Relaxed surfaces of GaAl4RhNi4 (R3m)

Miller indices refer to the conventional cell with roughly a = 4.0 Å, c = 24.8 Å. A slab's termination, or an adsorbate's site, needn't be the most stable one. Unless it was free, the lattice is the bulk crystal's, which may come from another functional.

A (11-20) slab with H added as an adsorbate (16 Al, 4 Ga, 1 H, 16 Ni and 4 Rh atoms), relaxed in r2SCAN with the first 20 atoms held:
41
Lattice="7.0815 0 0 2.3605 8.3736 0 0 0 20.4728" pbc="T T F"
Al 4.7 1.701 5.824
Al 2.369 3.421 5.825
Ga 2.368 8.348 5.795
Al 7.086 5.09 5.869
Al 4.736 6.725 5.89
Ni 2.349 0.848 6.046
Rh 7.081 2.538 5.952
Ni 4.719 4.252 6.036
Ni 2.383 5.899 6.066
Ni 7.086 7.583 6.074
Al 1.139 1.698 7.932
Al 5.925 3.409 7.925
Ni 5.847 0.857 8.005
Rh 3.531 2.55 7.995
Ni 1.223 4.233 7.994
Al 3.574 5.091 7.963
Ni 5.938 5.874 8.013
Al 8.271 6.716 7.963
Ni 3.511 7.579 8.023
Ga 5.863 8.351 7.967
Ni 2.303 0.856 9.979
Rh 7.084 2.547 9.991
Al 2.403 3.417 10.049
Ni 4.771 4.243 9.983
Al 7.107 5.088 10.012
Ni 2.392 5.894 9.985
Al 4.723 6.729 10.025
Ni 7.058 7.59 9.972
Ga 9.403 8.36 9.964
Al 4.691 1.702 10.051
Ni 1.197 4.245 11.938
Ni 5.908 5.918 11.913
Ni 3.467 7.63 11.93
Ni 5.949 0.81 11.962
Rh 3.578 2.548 12.032
Al 1.21 1.761 12.133
Al 5.928 3.446 12.147
Al 3.551 5.102 12.107
Al 8.232 6.683 12.06
Ga 5.905 8.36 12.181
H 0.139 0.248 12.903

A (11-20) slab with H added as an adsorbate (16 Al, 4 Ga, 1 H, 16 Ni and 4 Rh atoms), relaxed in r2SCAN with the first 20 atoms held:
41
Lattice="7.0815 0 0 2.3605 8.3736 0 0 0 20.4728" pbc="T T F"
Al 4.7 1.701 5.824
Al 2.369 3.421 5.825
Ga 2.368 8.348 5.795
Al 7.086 5.09 5.869
Al 4.736 6.725 5.89
Ni 2.349 0.848 6.046
Rh 7.081 2.538 5.952
Ni 4.719 4.252 6.036
Ni 2.383 5.899 6.066
Ni 7.086 7.583 6.074
Al 1.139 1.698 7.932
Al 5.925 3.409 7.925
Ni 5.847 0.857 8.005
Rh 3.531 2.55 7.995
Ni 1.223 4.233 7.994
Al 3.574 5.091 7.963
Ni 5.938 5.874 8.013
Al 8.271 6.716 7.963
Ni 3.511 7.579 8.023
Ga 5.863 8.351 7.967
Ni 2.299 0.854 9.981
Rh 7.078 2.552 9.986
Al 2.384 3.403 10.029
Ni 4.758 4.234 9.985
Al 7.119 5.086 10.018
Ni 2.405 5.866 9.977
Al 4.739 6.718 10.005
Ni 7.051 7.574 9.958
Ga 9.391 8.349 10.01
Al 4.67 1.705 10.05
Ni 5.846 0.854 11.928
Ni 5.931 5.893 11.909
Ni 3.541 7.567 11.893
Ni 1.209 4.216 11.969
Al 1.108 1.64 12.127
Rh 3.466 2.557 12.076
Al 5.9 3.414 12.143
Al 3.582 5.131 12.073
Al 8.269 6.727 12.084
Ga 5.896 8.34 12.192
H 2.457 3.765 12.988

A (11-20) slab with H added as an adsorbate (16 Al, 4 Ga, 1 H, 16 Ni and 4 Rh atoms), relaxed in r2SCAN with the first 20 atoms held:
41
Lattice="7.0815 0 0 2.3605 8.3736 0 0 0 20.4728" pbc="T T F"
Al 4.7 1.701 5.824
Al 2.369 3.421 5.825
Ga 2.368 8.348 5.795
Al 7.086 5.09 5.869
Al 4.736 6.725 5.89
Ni 2.349 0.848 6.046
Rh 7.081 2.538 5.952
Ni 4.719 4.252 6.036
Ni 2.383 5.899 6.066
Ni 7.086 7.583 6.074
Al 1.139 1.698 7.932
Al 5.925 3.409 7.925
Ni 5.847 0.857 8.005
Rh 3.531 2.55 7.995
Ni 1.223 4.233 7.994
Al 3.574 5.091 7.963
Ni 5.938 5.874 8.013
Al 8.271 6.716 7.963
Ni 3.511 7.579 8.023
Ga 5.863 8.351 7.967
Ni 2.311 0.846 9.99
Al 4.693 1.708 10.04
Rh 7.075 2.55 9.981
Al 2.376 3.406 10.046
Ni 4.755 4.243 9.991
Al 7.101 5.095 10.026
Ni 2.397 5.878 9.969
Al 4.726 6.715 9.966
Ni 7.047 7.574 9.962
Ga 9.417 8.344 10.028
Ni 5.921 0.858 11.933
Ni 8.245 4.255 11.94
Ni 5.852 5.963 11.941
Ni 3.631 7.546 11.94
Rh 3.546 2.551 12.025
Ga 3.618 0.038 12.14
Al 5.913 3.429 12.145
Al 3.495 5.049 12.079
Al 8.269 6.728 12.078
Al 1.166 1.71 12.155
H 4.513 6.468 12.883

A (11-20) slab with H added as an adsorbate (16 Al, 4 Ga, 1 H, 16 Ni and 4 Rh atoms), relaxed in r2SCAN with the first 20 atoms held:
41
Lattice="7.0815 0 0 2.3605 8.3736 0 0 0 20.4728" pbc="T T F"
Al 4.7 1.701 5.824
Al 2.369 3.421 5.825
Ga 2.368 8.348 5.795
Al 7.086 5.09 5.869
Al 4.736 6.725 5.89
Ni 2.349 0.848 6.046
Rh 7.081 2.538 5.952
Ni 4.719 4.252 6.036
Ni 2.383 5.899 6.066
Ni 7.086 7.583 6.074
Al 1.139 1.698 7.932
Al 5.925 3.409 7.925
Ni 5.847 0.857 8.005
Rh 3.531 2.55 7.995
Ni 1.223 4.233 7.994
Al 3.574 5.091 7.963
Ni 5.938 5.874 8.013
Al 8.271 6.716 7.963
Ni 3.511 7.579 8.023
Ga 5.863 8.351 7.967
Ni 2.301 0.843 9.976
Al 4.677 1.69 10.043
Rh 7.085 2.562 10.007
Ni 4.763 4.222 9.976
Al 7.106 5.093 9.998
Ni 2.388 5.875 9.97
Al 4.723 6.709 9.989
Ni 7.048 7.57 9.966
Ga 9.4 8.357 10.003
Al 2.387 3.407 10.054
Ni 5.874 0.819 11.937
Ni 5.869 5.89 11.884
Ni 3.537 7.545 11.884
Rh 3.523 2.5 12.024
Ni 8.196 4.239 11.981
Al 5.867 3.379 12.145
Al 3.54 5.058 12.072
Al 8.272 6.713 12.067
Al 1.143 1.657 12.151
Ga 5.892 8.319 12.199
H 8.414 5.137 13.198

A (11-20) slab (16 Al, 4 Ga, 16 Ni and 4 Rh atoms), relaxed in HSE06+D4 with the first 20 atoms held:
40
Lattice="7.0815 0 0 2.3605 8.3736 0 0 0 20.4728" pbc="T T F"
Al 4.7 1.701 5.824
Al 2.369 3.421 5.825
Ga 2.368 8.348 5.795
Al 7.086 5.09 5.869
Al 4.736 6.725 5.89
Ni 2.349 0.848 6.046
Rh 7.081 2.538 5.952
Ni 4.719 4.252 6.036
Ni 2.383 5.899 6.066
Ni 7.086 7.583 6.074
Al 1.139 1.698 7.932
Al 5.925 3.409 7.925
Ni 5.847 0.857 8.005
Rh 3.531 2.55 7.995
Ni 1.223 4.233 7.994
Al 3.574 5.091 7.963
Ni 5.938 5.874 8.013
Al 8.271 6.716 7.963
Ni 3.511 7.579 8.023
Ga 5.863 8.351 7.967
Ni 2.301 0.877 9.917
Rh 7.071 2.554 9.943
Ni 4.768 4.223 9.925
Ni 2.402 5.869 9.907
Ni 7.05 7.573 9.899
Al 4.687 1.694 9.997
Al 2.379 3.411 10.002
Al 7.114 5.088 9.981
Al 4.729 6.72 9.983
Ga 9.405 8.352 9.98
Ni 5.931 5.899 11.844
Ni 3.535 7.568 11.843
Ni 5.88 0.871 11.872
Rh 3.541 2.545 11.935
Ni 8.272 4.238 11.876
Al 3.546 5.084 12.048
Al 8.273 6.726 12.03
Al 1.176 1.684 12.071
Al 5.898 3.434 12.076
Ga 5.907 8.359 12.119

A (11-20) slab with H added as an adsorbate (16 Al, 4 Ga, 1 H, 16 Ni and 4 Rh atoms), relaxed in HSE06+D4 with the first 20 atoms held:
41
Lattice="7.0815 0 0 2.3605 8.3736 0 0 0 20.4728" pbc="T T F"
Al 4.7 1.701 5.824
Al 2.369 3.421 5.825
Ga 2.368 8.348 5.795
Al 7.086 5.09 5.869
Al 4.736 6.725 5.89
Ni 2.349 0.848 6.046
Rh 7.081 2.538 5.952
Ni 4.719 4.252 6.036
Ni 2.383 5.899 6.066
Ni 7.086 7.583 6.074
Al 1.139 1.698 7.932
Al 5.925 3.409 7.925
Ni 5.847 0.857 8.005
Rh 3.531 2.55 7.995
Ni 1.223 4.233 7.994
Al 3.574 5.091 7.963
Ni 5.938 5.874 8.013
Al 8.271 6.716 7.963
Ni 3.511 7.579 8.023
Ga 5.863 8.351 7.967
Ni 2.292 0.873 9.926
Ni 4.771 4.224 9.925
Ni 2.391 5.887 9.932
Ni 7.058 7.578 9.92
Ga 9.402 8.356 9.927
Al 4.698 1.689 10.002
Rh 7.082 2.544 9.953
Al 2.394 3.414 9.999
Al 7.104 5.078 9.976
Al 4.714 6.731 9.99
Ni 5.9 5.909 11.839
Ni 5.934 0.809 11.897
Rh 3.573 2.539 11.942
Ni 1.204 4.222 11.873
Ni 3.446 7.604 11.872
Al 3.55 5.08 12.037
Al 8.223 6.675 11.982
Al 1.214 1.733 12.061
Al 5.91 3.442 12.067
Ga 5.895 8.357 12.1
H 0.119 0.239 12.827

A (11-20) slab with H added as an adsorbate (16 Al, 4 Ga, 1 H, 16 Ni and 4 Rh atoms), relaxed in HSE06+D4 with the first 20 atoms held:
41
Lattice="7.0815 0 0 2.3605 8.3736 0 0 0 20.4728" pbc="T T F"
Al 4.7 1.701 5.824
Al 2.369 3.421 5.825
Ga 2.368 8.348 5.795
Al 7.086 5.09 5.869
Al 4.736 6.725 5.89
Ni 2.349 0.848 6.046
Rh 7.081 2.538 5.952
Ni 4.719 4.252 6.036
Ni 2.383 5.899 6.066
Ni 7.086 7.583 6.074
Al 1.139 1.698 7.932
Al 5.925 3.409 7.925
Ni 5.847 0.857 8.005
Rh 3.531 2.55 7.995
Ni 1.223 4.233 7.994
Al 3.574 5.091 7.963
Ni 5.938 5.874 8.013
Al 8.271 6.716 7.963
Ni 3.511 7.579 8.023
Ga 5.863 8.351 7.967
Ni 2.299 0.877 9.927
Rh 7.079 2.557 9.947
Ni 4.763 4.227 9.93
Ni 2.41 5.867 9.923
Ni 7.053 7.574 9.9
Al 4.682 1.703 10.002
Al 2.378 3.412 9.979
Al 7.121 5.085 9.983
Al 4.74 6.728 9.974
Ga 9.393 8.352 9.979
Ni 5.941 5.89 11.841
Ni 3.543 7.568 11.838
Ni 5.847 0.886 11.87
Ni 1.218 4.214 11.901
Al 1.132 1.645 12.05
Rh 3.47 2.57 11.98
Al 3.585 5.133 12.006
Al 8.269 6.738 12.01
Al 5.89 3.425 12.065
Ga 5.908 8.356 12.117
H 2.489 3.759 12.905
